Relaxed structures: Fm-3m TaC(100) on P2/c ScNbO4(010)

5 cells of TaC(100) on 2 of ScNbO4(010), with [031] along [101]; the film is strained by +2.3% and −3.5% in the plane and +0.3% along its normal. The learned potential PET-MAD placed the film on the substrate, for up to three pairs of terminations. DFT then relaxed up to 6 Å on each side of the interface, with the rest of the substrate held and the rest of the film rigid, and the same atoms of each slab alone.

The interface (30 C, 16 Nb, 64 O, 16 Sc and 30 Ta atoms), relaxed in r2SCAN+rVV10:
156
Lattice="-4.716 5.0879 0 -4.9193 -5.0879 0 0 0 48" pbc="T T F"
O -6.123 -2.276 6.698
O -8.393 -0.251 6.697
O -3.575 -0.251 6.697
O -6.021 2.811 6.698
Sc -4.9 -3.807 7.351
Sc -4.798 1.281 7.351
Nb -7.26 -1.265 7.759
Nb -2.442 -1.265 7.759
O -3.557 -2.783 8.338
O -6.14 0.254 8.334
O -1.322 0.254 8.334
O -3.456 2.305 8.338
O -6.195 -2.28 9.471
O -8.314 -0.255 9.471
O -3.497 -0.255 9.471
O -6.093 2.808 9.471
Nb -7.199 1.275 9.978
Nb -2.382 1.275 9.978
Sc -4.841 -1.272 10.666
Sc -4.74 3.816 10.666
O -3.737 -3 11.107
O -5.952 0.456 11.107
O -1.135 0.456 11.107
O -3.635 2.088 11.107
O -5.998 -2.071 12.36
O -8.506 -0.473 12.36
O -3.688 -0.473 12.36
O -5.896 3.017 12.36
Sc -4.894 -3.816 12.754
Sc -4.792 1.272 12.754
Nb -7.252 -1.272 13.51
Nb -2.434 -1.272 13.51
O -3.521 -2.857 13.957
O -6.166 0.313 13.957
O -1.348 0.313 13.957
O -3.419 2.231 13.957
O -6.216 -2.231 15.149
O -8.287 -0.313 15.149
O -3.47 -0.313 15.149
O -6.115 2.857 15.149
Nb -7.201 1.272 15.596
Nb -2.383 1.272 15.596
Sc -4.843 -1.272 16.352
Sc -4.741 3.816 16.352
O -3.739 -3.017 16.747
O -5.947 0.473 16.747
O -1.13 0.473 16.747
O -3.637 2.071 16.747
O -5.998 -2.071 18.032
O -8.506 -0.473 18.032
O -3.688 -0.473 18.032
O -5.896 3.017 18.032
Sc -4.894 -3.816 18.427
Sc -4.792 1.272 18.427
Nb -7.252 -1.272 19.183
Nb -2.434 -1.272 19.183
O -3.521 -2.857 19.63
O -6.166 0.313 19.63
O -1.348 0.313 19.63
O -3.419 2.231 19.63
O -6.216 -2.231 20.821
O -8.287 -0.313 20.821
O -3.47 -0.313 20.821
O -6.115 2.857 20.821
Nb -7.201 1.272 21.268
Nb -2.383 1.272 21.268
Sc -4.843 -1.272 22.024
Sc -4.741 3.816 22.024
O -3.739 -3.017 22.419
O -5.947 0.473 22.419
O -1.13 0.473 22.419
O -3.637 2.071 22.419
O -5.955 -2.105 23.617
O -8.547 -0.441 23.613
O -3.648 -0.474 23.8
O -5.939 3.021 23.801
Sc -4.793 1.273 23.987
Sc -4.891 -3.818 24.177
Nb -7.251 -1.271 24.728
Nb -2.435 -1.269 25.013
O -6.109 0.332 25.208
O -3.479 2.217 25.209
O -3.673 -2.742 25.546
O -1.202 0.207 25.545
O -8.194 -0.329 26.246
O -6.323 -2.199 26.258
O -3.408 -0.286 26.712
O -6.183 2.84 26.71
Nb -6.795 1.015 26.962
Nb -2.801 1.539 26.968
Sc -4.705 -2.013 27.457
Sc -4.886 4.572 27.454
O -5.681 -0.113 27.96
O -3.913 2.674 27.961
O -6.161 -3.728 28.056
O -8.351 1.19 28.056
C -4.393 -2.225 29.986
C -0.486 -0.304 29.989
C -7.257 -1.265 30.118
Ta -5.324 -0.209 30.14
C -3.354 0.75 30.076
C -6.24 1.808 30.077
Ta -4.271 2.769 30.14
Ta -6.326 -3.296 30.177
Ta -2.439 -1.265 30.237
Ta -8.187 0.766 30.177
C -6.335 -3.31 32.328
Ta -4.422 -2.265 32.321
Ta -7.257 -1.264 32.332
C -2.439 -1.264 32.297
Ta -0.456 -0.264 32.321
C -5.303 -0.247 32.311
C -8.179 0.781 32.329
Ta -3.36 0.793 32.341
Ta -6.235 1.766 32.341
C -4.291 2.806 32.311
Ta -6.33 -3.295 34.512
Ta -2.439 -1.264 34.528
Ta -5.318 -0.239 34.53
Ta -8.184 0.767 34.512
Ta -4.277 2.799 34.53
C -4.385 -2.277 34.557
C -7.257 -1.264 34.572
C -0.494 -0.252 34.558
C -3.36 0.766 34.571
C -6.235 1.793 34.572
C -6.334 -3.299 36.781
Ta -4.387 -2.282 36.781
Ta -7.257 -1.264 36.781
C -2.44 -1.264 36.781
C -5.31 -0.247 36.781
Ta -0.492 -0.247 36.781
C -8.18 0.771 36.781
Ta -3.362 0.771 36.781
Ta -6.233 1.788 36.781
C -4.285 2.806 36.781
Ta -6.334 -3.3 38.956
C -4.387 -2.283 39.032
C -7.257 -1.265 39.032
Ta -2.439 -1.264 38.956
Ta -5.31 -0.247 38.956
C -0.492 -0.248 39.032
Ta -8.18 0.771 38.956
C -3.362 0.77 39.032
C -6.232 1.788 39.032
Ta -4.285 2.806 38.956
Ta -4.385 -2.28 41.094
Ta -7.255 -1.263 41.094
Ta -0.49 -0.245 41.094
Ta -3.36 0.772 41.094
Ta -6.23 1.79 41.094
C -6.332 -3.299 41.32
C -2.437 -1.264 41.32
C -5.307 -0.247 41.32
C -8.178 0.771 41.32
C -4.283 2.806 41.32

The strained slab of Fm-3m TaC(100) alone (30 C and 30 Ta atoms), relaxed in r2SCAN+rVV10:
60
Lattice="-4.716 5.0879 0 -4.9193 -5.0879 0 0 0 25.6" pbc="T T F"
C -4.392 -2.28 7.174
C -7.262 -1.263 7.174
C -0.497 -0.245 7.174
C -3.367 0.772 7.174
C -6.238 1.79 7.174
Ta -6.339 -3.298 7.363
Ta -2.444 -1.263 7.363
Ta -5.315 -0.245 7.363
Ta -8.185 0.772 7.363
Ta -4.29 2.807 7.363
C -6.339 -3.298 9.43
C -2.444 -1.263 9.43
C -5.315 -0.245 9.43
C -8.185 0.773 9.43
C -4.29 2.807 9.43
Ta -4.392 -2.28 9.502
Ta -7.262 -1.263 9.502
Ta -0.497 -0.245 9.502
Ta -3.368 0.772 9.502
Ta -6.237 1.79 9.502
Ta -6.339 -3.294 11.657
C -4.392 -2.276 11.708
C -7.262 -1.258 11.708
Ta -2.444 -1.258 11.657
Ta -5.315 -0.24 11.657
C -0.497 -0.241 11.708
Ta -8.184 0.777 11.657
C -3.367 0.777 11.708
C -6.237 1.795 11.708
Ta -4.289 2.812 11.657
C -6.339 -3.298 13.911
Ta -4.392 -2.28 13.911
Ta -7.262 -1.262 13.911
C -2.444 -1.263 13.911
C -5.315 -0.245 13.911
Ta -0.497 -0.245 13.911
C -8.185 0.773 13.911
Ta -3.367 0.773 13.911
Ta -6.237 1.79 13.911
C -4.29 2.808 13.911
Ta -6.339 -3.298 16.086
Ta -2.444 -1.263 16.086
Ta -5.314 -0.245 16.086
Ta -8.185 0.772 16.086
Ta -4.29 2.808 16.086
C -4.391 -2.281 16.163
C -7.262 -1.264 16.163
C -0.497 -0.246 16.163
C -3.367 0.772 16.163
C -6.237 1.789 16.163
Ta -4.389 -2.279 18.225
Ta -7.26 -1.261 18.225
Ta -0.495 -0.243 18.225
Ta -3.365 0.774 18.225
Ta -6.235 1.792 18.225
C -6.337 -3.298 18.45
C -2.442 -1.263 18.45
C -5.312 -0.245 18.45
C -8.183 0.773 18.45
C -4.288 2.808 18.45
